Relaxed structures from a DFT study of SiF adsorbed on Co/Si-terminated CoSi(100)

They can include metastable forms and reference structures, such as a clean host or a free molecule. Learned potentials proposed many of the starting structures, and made any amorphous part.

A slab (Co48FSi49), relaxed in rev-vdW-DF2 with the first 48 atoms held:
98
Lattice="12.4992 0 0 -3.1248 9.3744 0 0 0 22.5" pbc="T T F"
Co 0 2.219 6
Co 6.25 2.219 6
Co 3.125 5.344 6
Co 9.374 5.344 6
Co 0 8.469 6
Co 6.25 8.469 6
Si 0.983 0 6.055
Si 7.232 0 6.055
Si 4.107 3.125 6.055
Si 10.357 3.125 6.055
Si 0.983 6.25 6.055
Si 7.232 6.25 6.055
Si 4.687 0.58 6.874
Si 10.937 0.58 6.874
Co 2.468 1.562 6.929
Co 8.718 1.562 6.929
Si 1.562 3.704 6.874
Si 7.812 3.704 6.874
Co -0.657 4.687 6.929
Co 5.593 4.687 6.929
Si -1.562 6.829 6.874
Si 4.687 6.829 6.874
Co 2.468 7.812 6.929
Co 8.718 7.812 6.929
Co 4.687 2.468 8.21
Co 10.937 2.468 8.21
Co 1.562 5.593 8.21
Co 7.812 5.593 8.21
Co -1.562 8.718 8.21
Co 4.687 8.718 8.21
Si 0.58 1.562 8.264
Si 6.829 1.562 8.264
Si 3.704 4.687 8.264
Si 9.954 4.687 8.264
Si 0.58 7.812 8.264
Si 6.829 7.812 8.264
Co 5.344 0 9.139
Co 11.594 0 9.139
Si 3.125 0.983 9.084
Si 9.374 0.983 9.084
Co 2.219 3.125 9.139
Co 8.469 3.125 9.139
Si 0 4.107 9.084
Si 6.25 4.107 9.084
Co -0.906 6.25 9.139
Co 5.344 6.25 9.139
Si 3.125 7.232 9.084
Si 9.374 7.232 9.084
Co 0.005 2.212 10.429
Co 6.26 2.227 10.41
Co 3.131 5.341 10.424
Co 9.39 5.343 10.426
Co 0.01 8.469 10.421
Co 6.271 8.469 10.414
Si 4.103 3.131 10.477
Si 10.351 3.117 10.502
Si 0.98 6.254 10.504
Si 7.237 6.256 10.49
Si -2.14 9.373 10.503
Si 4.111 9.373 10.486
Si 4.694 0.572 11.299
Si 10.93 0.566 11.321
Co 2.487 1.531 11.324
Si 1.565 3.686 11.306
Si 7.831 3.72 11.297
Co -0.646 4.657 11.312
Co 5.612 4.664 11.304
Si -1.548 6.826 11.303
Si 4.69 6.791 11.293
Co 2.479 7.805 11.335
Co 8.747 7.791 11.309
Co 8.719 1.53 11.356
Co 4.7 2.501 12.579
Co 10.966 2.484 12.621
Co 1.599 5.599 12.615
Co 7.858 5.638 12.613
Co -1.485 8.744 12.631
Co 4.765 8.656 12.584
Si 6.81 1.677 12.732
Si 0.599 1.541 12.84
Si 3.731 4.661 12.846
Si 6.88 7.79 12.841
Si 9.982 4.679 12.858
Si 0.652 7.816 12.907
Co 2.21 3.059 13.418
Co 8.431 3.113 13.418
Co -0.898 6.206 13.392
Co 5.316 6.201 13.42
Co 8.457 9.321 13.42
Si 3.258 0.949 13.505
Si 0.086 4.06 13.47
Si 6.331 4.108 13.483
Si 3.176 7.157 13.499
Si 9.486 7.206 13.47
Co 2.335 9.359 13.457
Si 9.44 0.964 13.585
Si 7.337 0.03 14.683
F 4.624 8.856 16.148

A slab (Co48FSi49), relaxed in rev-vdW-DF2 with the first 48 atoms held:
98
Lattice="12.4992 0 0 -3.1248 9.3744 0 0 0 22.5" pbc="T T F"
Co 0 2.219 6
Co 6.25 2.219 6
Co 3.125 5.344 6
Co 9.374 5.344 6
Co 0 8.469 6
Co 6.25 8.469 6
Si 0.983 0 6.055
Si 7.232 0 6.055
Si 4.107 3.125 6.055
Si 10.357 3.125 6.055
Si 0.983 6.25 6.055
Si 7.232 6.25 6.055
Si 4.687 0.58 6.874
Si 10.937 0.58 6.874
Co 2.468 1.562 6.929
Co 8.718 1.562 6.929
Si 1.562 3.704 6.874
Si 7.812 3.704 6.874
Co -0.657 4.687 6.929
Co 5.593 4.687 6.929
Si -1.562 6.829 6.874
Si 4.687 6.829 6.874
Co 2.468 7.812 6.929
Co 8.718 7.812 6.929
Co 4.687 2.468 8.21
Co 10.937 2.468 8.21
Co 1.562 5.593 8.21
Co 7.812 5.593 8.21
Co -1.562 8.718 8.21
Co 4.687 8.718 8.21
Si 0.58 1.562 8.264
Si 6.829 1.562 8.264
Si 3.704 4.687 8.264
Si 9.954 4.687 8.264
Si 0.58 7.812 8.264
Si 6.829 7.812 8.264
Co 5.344 0 9.139
Co 11.594 0 9.139
Si 3.125 0.983 9.084
Si 9.374 0.983 9.084
Co 2.219 3.125 9.139
Co 8.469 3.125 9.139
Si 0 4.107 9.084
Si 6.25 4.107 9.084
Co -0.906 6.25 9.139
Co 5.344 6.25 9.139
Si 3.125 7.232 9.084
Si 9.374 7.232 9.084
Co -0.001 2.212 10.418
Co 6.264 2.214 10.432
Co 3.131 5.336 10.427
Co 9.375 5.343 10.428
Co 0.029 8.456 10.411
Co 6.259 8.472 10.425
Si -2.12 9.336 10.44
Si 7.235 0 10.501
Si 4.114 3.132 10.493
Si 10.351 3.136 10.506
Si 0.984 6.241 10.492
Si 7.226 6.258 10.506
Si 4.708 0.569 11.309
Si 10.924 0.591 11.304
Co 2.541 1.54 11.273
Co 8.742 1.547 11.326
Si 1.55 3.689 11.337
Si 7.809 3.705 11.307
Co -0.653 4.67 11.333
Co 5.599 4.66 11.318
Si -1.575 6.807 11.294
Si 4.689 6.815 11.308
Co 2.486 7.781 11.314
Co 8.713 7.819 11.321
Si 0.695 1.421 12.525
Co 4.704 2.494 12.632
Co 1.602 5.604 12.613
Co 7.853 5.63 12.627
Co -1.509 8.696 12.563
Co 4.743 8.735 12.619
Co 10.966 2.494 12.687
Si 6.845 1.555 12.848
Si 0.617 7.805 12.834
Si 3.693 4.632 12.872
Si 9.969 4.705 12.869
Si 6.889 7.822 12.907
Co 8.448 3.081 13.416
Co 5.328 6.199 13.401
Co -0.957 6.278 13.421
Co 2.216 9.323 13.41
Co 11.647 0.083 13.455
Si 3.215 0.926 13.503
Si 9.432 0.943 13.499
Co 2.06 2.974 13.521
Si 6.332 4.078 13.476
Si 3.219 7.187 13.478
Si 9.431 7.256 13.514
Si 0.023 4.248 13.562
Si -0.127 2.104 14.575
F -0.339 2.115 16.176

A slab (Co48FSi49), relaxed in rev-vdW-DF2 with the first 48 atoms held:
98
Lattice="12.4992 0 0 -3.1248 9.3744 0 0 0 22.5" pbc="T T F"
Co 0 2.219 6
Co 6.25 2.219 6
Co 3.125 5.344 6
Co 9.374 5.344 6
Co 0 8.469 6
Co 6.25 8.469 6
Si 0.983 0 6.055
Si 7.232 0 6.055
Si 4.107 3.125 6.055
Si 10.357 3.125 6.055
Si 0.983 6.25 6.055
Si 7.232 6.25 6.055
Si 4.687 0.58 6.874
Si 10.937 0.58 6.874
Co 2.468 1.562 6.929
Co 8.718 1.562 6.929
Si 1.562 3.704 6.874
Si 7.812 3.704 6.874
Co -0.657 4.687 6.929
Co 5.593 4.687 6.929
Si -1.562 6.829 6.874
Si 4.687 6.829 6.874
Co 2.468 7.812 6.929
Co 8.718 7.812 6.929
Co 4.687 2.468 8.21
Co 10.937 2.468 8.21
Co 1.562 5.593 8.21
Co 7.812 5.593 8.21
Co -1.562 8.718 8.21
Co 4.687 8.718 8.21
Si 0.58 1.562 8.264
Si 6.829 1.562 8.264
Si 3.704 4.687 8.264
Si 9.954 4.687 8.264
Si 0.58 7.812 8.264
Si 6.829 7.812 8.264
Co 5.344 0 9.139
Co 11.594 0 9.139
Si 3.125 0.983 9.084
Si 9.374 0.983 9.084
Co 2.219 3.125 9.139
Co 8.469 3.125 9.139
Si 0 4.107 9.084
Si 6.25 4.107 9.084
Co -0.906 6.25 9.139
Co 5.344 6.25 9.139
Si 3.125 7.232 9.084
Si 9.374 7.232 9.084
Co 0.016 2.219 10.426
Co 6.255 2.216 10.424
Co 3.135 5.344 10.421
Co 9.395 5.344 10.414
Co 0.005 8.462 10.43
Co 6.26 8.477 10.41
Si 7.227 0.006 10.477
Si 4.105 3.13 10.504
Si 10.362 3.131 10.49
Si 0.984 6.248 10.504
Si 7.236 6.248 10.486
Si -2.148 9.366 10.503
Si 4.689 0.562 11.306
Si 10.956 0.595 11.297
Co 2.478 1.532 11.312
Co 8.736 1.539 11.303
Si 1.577 3.701 11.303
Si 7.815 3.666 11.293
Co -0.627 4.666 11.309
Co 5.603 4.68 11.335
Si -1.569 6.815 11.321
Si 4.695 6.822 11.299
Co 2.486 7.78 11.324
Co 8.72 7.779 11.356
Co 4.724 2.474 12.615
Co 10.983 2.513 12.613
Co 7.889 5.53 12.583
Co 1.641 5.619 12.631
Co -1.534 8.732 12.622
Co 4.7 8.75 12.579
Si 6.811 7.925 12.731
Si 6.855 1.537 12.846
Si 10.004 4.665 12.841
Si 0.599 7.79 12.84
Si 0.608 1.554 12.859
Si 3.779 4.692 12.91
Co 2.227 3.082 13.392
Co 8.442 3.075 13.419
Co -0.917 6.195 13.42
Co 2.21 9.308 13.418
Co 8.432 9.362 13.416
Si 3.21 0.935 13.47
Si 9.456 0.982 13.482
Si 6.303 4.034 13.499
Si 0.112 4.081 13.47
Co 5.461 6.235 13.458
Si 3.259 7.199 13.505
Si 9.439 7.211 13.588
Si 7.346 6.281 14.685
F 7.745 5.717 16.149

A slab (Co48FSi49), relaxed in rev-vdW-DF2 with the first 48 atoms held:
98
Lattice="12.4992 0 0 -3.1248 9.3744 0 0 0 22.5" pbc="T T F"
Co 0 2.219 6
Co 6.25 2.219 6
Co 3.125 5.344 6
Co 9.374 5.344 6
Co 0 8.469 6
Co 6.25 8.469 6
Si 0.983 0 6.055
Si 7.232 0 6.055
Si 4.107 3.125 6.055
Si 10.357 3.125 6.055
Si 0.983 6.25 6.055
Si 7.232 6.25 6.055
Si 4.687 0.58 6.874
Si 10.937 0.58 6.874
Co 2.468 1.562 6.929
Co 8.718 1.562 6.929
Si 1.562 3.704 6.874
Si 7.812 3.704 6.874
Co -0.657 4.687 6.929
Co 5.593 4.687 6.929
Si -1.562 6.829 6.874
Si 4.687 6.829 6.874
Co 2.468 7.812 6.929
Co 8.718 7.812 6.929
Co 4.687 2.468 8.21
Co 10.937 2.468 8.21
Co 1.562 5.593 8.21
Co 7.812 5.593 8.21
Co -1.562 8.718 8.21
Co 4.687 8.718 8.21
Si 0.58 1.562 8.264
Si 6.829 1.562 8.264
Si 3.704 4.687 8.264
Si 9.954 4.687 8.264
Si 0.58 7.812 8.264
Si 6.829 7.812 8.264
Co 5.344 0 9.139
Co 11.594 0 9.139
Si 3.125 0.983 9.084
Si 9.374 0.983 9.084
Co 2.219 3.125 9.139
Co 8.469 3.125 9.139
Si 0 4.107 9.084
Si 6.25 4.107 9.084
Co -0.906 6.25 9.139
Co 5.344 6.25 9.139
Si 3.125 7.232 9.084
Si 9.374 7.232 9.084
Co 0.015 2.225 10.427
Co 6.26 2.219 10.424
Co 3.136 5.34 10.424
Co 9.383 5.338 10.421
Co 0.012 8.468 10.423
Co 6.258 8.463 10.425
Si 0.983 0.004 10.483
Si 4.108 3.129 10.494
Si 10.357 3.128 10.494
Si 0.983 6.247 10.5
Si 7.234 6.248 10.496
Si 4.104 9.373 10.494
Si 4.694 0.587 11.296
Si 10.941 0.556 11.301
Co 2.482 1.545 11.307
Co 8.728 1.536 11.307
Si 1.574 3.696 11.309
Si 7.819 3.697 11.301
Co -0.635 4.671 11.348
Co 5.615 4.664 11.309
Si -1.556 6.825 11.29
Si 4.688 6.82 11.307
Co 2.473 7.786 11.328
Co 8.738 7.782 11.314
Co 4.728 2.497 12.618
Co 10.96 2.454 12.599
Co 7.87 5.618 12.618
Co -1.534 8.739 12.594
Co 4.733 8.743 12.607
Co 1.66 5.601 12.657
Si 0.621 1.516 12.844
Si 9.985 4.677 12.846
Si 6.86 7.796 12.841
Si 0.583 7.873 12.812
Si 6.86 1.556 12.852
Si 3.766 4.663 12.852
Co 2.184 3.099 13.434
Co 8.466 3.077 13.396
Co -0.874 6.214 13.44
Co 5.344 6.203 13.409
Co 2.2 9.347 13.404
Co 8.463 9.308 13.415
Si 9.457 0.935 13.471
Si 3.205 0.972 13.485
Si 0.011 3.928 13.479
Si 6.353 4.077 13.474
Si 3.229 7.217 13.493
Si 9.48 7.199 13.494
Si 0.825 5.809 14.727
F 1.536 5.798 16.171

A slab (Co48FSi49), relaxed in rev-vdW-DF2 with the first 48 atoms held:
98
Lattice="12.4992 0 0 -3.1248 9.3744 0 0 0 22.5" pbc="T T F"
Co 0 2.219 6
Co 6.25 2.219 6
Co 3.125 5.344 6
Co 9.374 5.344 6
Co 0 8.469 6
Co 6.25 8.469 6
Si 0.983 0 6.055
Si 7.232 0 6.055
Si 4.107 3.125 6.055
Si 10.357 3.125 6.055
Si 0.983 6.25 6.055
Si 7.232 6.25 6.055
Si 4.687 0.58 6.874
Si 10.937 0.58 6.874
Co 2.468 1.562 6.929
Co 8.718 1.562 6.929
Si 1.562 3.704 6.874
Si 7.812 3.704 6.874
Co -0.657 4.687 6.929
Co 5.593 4.687 6.929
Si -1.562 6.829 6.874
Si 4.687 6.829 6.874
Co 2.468 7.812 6.929
Co 8.718 7.812 6.929
Co 4.687 2.468 8.21
Co 10.937 2.468 8.21
Co 1.562 5.593 8.21
Co 7.812 5.593 8.21
Co -1.562 8.718 8.21
Co 4.687 8.718 8.21
Si 0.58 1.562 8.264
Si 6.829 1.562 8.264
Si 3.704 4.687 8.264
Si 9.954 4.687 8.264
Si 0.58 7.812 8.264
Si 6.829 7.812 8.264
Co 5.344 0 9.139
Co 11.594 0 9.139
Si 3.125 0.983 9.084
Si 9.374 0.983 9.084
Co 2.219 3.125 9.139
Co 8.469 3.125 9.139
Si 0 4.107 9.084
Si 6.25 4.107 9.084
Co -0.906 6.25 9.139
Co 5.344 6.25 9.139
Si 3.125 7.232 9.084
Si 9.374 7.232 9.084
Co 0.009 2.214 10.422
Co 6.263 2.215 10.417
Co 3.142 5.341 10.43
Co 9.378 5.343 10.44
Co 0.012 8.464 10.421
Co 6.261 8.473 10.432
Si 0.982 0.002 10.491
Si 4.107 3.125 10.487
Si 10.356 3.125 10.495
Si 0.987 6.25 10.491
Si 7.232 6.257 10.483
Si 4.111 9.373 10.497
Si 4.697 0.552 11.297
Si 10.937 0.574 11.31
Co 2.485 1.535 11.309
Co 8.722 1.559 11.332
Si 1.567 3.692 11.301
Si 7.81 3.708 11.311
Co -0.627 4.66 11.299
Co 5.619 4.666 11.316
Si -1.554 6.825 11.3
Si 4.703 6.814 11.317
Co 2.496 7.778 11.315
Co 8.733 7.79 11.318
Co 4.71 2.453 12.593
Co 10.978 2.482 12.615
Co 1.608 5.614 12.607
Co -1.507 8.747 12.603
Co 4.74 8.732 12.62
Co 7.872 5.629 12.663
Si 6.87 1.53 12.84
Si 0.61 1.551 12.84
Si 3.717 4.687 12.84
Si 10.042 4.655 12.827
Si 0.617 7.798 12.846
Si 6.858 7.822 12.842
Co 2.211 3.072 13.4
Co -0.906 6.204 13.397
Co 5.36 6.184 13.445
Co 2.224 9.313 13.403
Co 8.461 9.334 13.412
Si 3.215 0.932 13.474
Si 9.463 0.961 13.52
Co 8.482 3.099 13.466
Si 6.166 3.977 13.472
Si 0.099 4.077 13.48
Si 3.232 7.188 13.488
Si 9.492 7.216 13.481
Si 7.985 4.796 14.729
F 8.051 5.44 16.2
